Trigonal AgCaYF6 from first principles

This crystal was derived from NaCaYF6 (P3; itself a constructed crystal) by replacing Na by Ag.

Our DFT code relaxed the cell in PBEsol, with our DFT code's soft PAW datasets, plane waves to 420 eV, Gaussian smearing of 0.02 eV. A copy was also relaxed with the hybrid HSE06 (our DFT code), the machine-learned potential PET-MAD-S 1.6 and r2SCAN (our DFT code).

Computing times, on virtual CPUs of a shared AMD EPYC server
Method | k-points | One run
PBEsol (our DFT code) | 5×5×7 | 23 s on 1 CPU
r2SCAN (our DFT code) | 5×5×7 | 18 s on 1 CPU
mBEEF (VASP) | 5×5×7 | not given
HISS (our DFT code) | 3×3×5 | 62 s on 1 CPU
HSE06 (our DFT code) | 3×3×5 | 63 s on 1 CPU
PET-MAD-S 1.6 | n/a | under 1 s on 1 CPU
One run is the wall time to compute the 9-atom cell from scratch, at fixed geometry with those k-points, plus any analysis of its bands, orbitals and charges, which differs between methods. Semilocal runs correct the energies, forces and stresses of HISS (our DFT code) and HSE06 (our DFT code) for a coarse k-mesh, and a single run's time leaves them out.

An atom moved by 0.8 Å as the cell relaxed, so its bonds may not be those that it was built with. The relaxed crystal lies within 0.1 Å of the higher symmetry P-6. In a test of crystals so near a higher symmetry, about one in twenty had stopped over 1 meV per atom short of its minimum. The HSE06 k-mesh is coarse, which can put its gap about 0.05 eV off.

Property | PBEsol | HSE06 | PET-MAD-S 1.6 | r2SCAN
Band gap (eV) | 3.41 | 5.53 | n/a | 4.09
Formation energy (eV/atom) | −3.363 | −3.534 | −3.697 | −3.683
Volume per atom (Å³) | 12.45 | 12.86 | 12.60 | 12.60
Bulk modulus (GPa) | 93 | n/a | 94 | 96
Harmonic-mean electron mass (m_e) | 0.652 | 0.682 | n/a | 0.691
Mean electronic permittivity | 2.88 | n/a | n/a | 2.66
Shear modulus (GPa) | 37 | n/a | 40 | 40
Debye temperature from elasticity (K) | 385 | n/a | 398 | 400

In PBEsol the gap is indirect; the valence edge is mainly Ag d and F p.

At 0 K, PBEsol finds a vibration that is very soft or unstable.

{"space_group": "P3 (No. 143)", "abc_angstrom": [6.098, 6.098, 3.479], "angles": [90, 90, 120], "sites": [["F", "3d", 0.0739, 0.4092, 0.2347], ["F", "3d", 0.3989, 0.2981, 0.7348], ["Ag", "1a", 0, 0, 0.231], ["Ca", "1b", 0.3333, 0.6667, 0.7347], ["Y", "1c", 0.6667, 0.3333, 0.2349]]}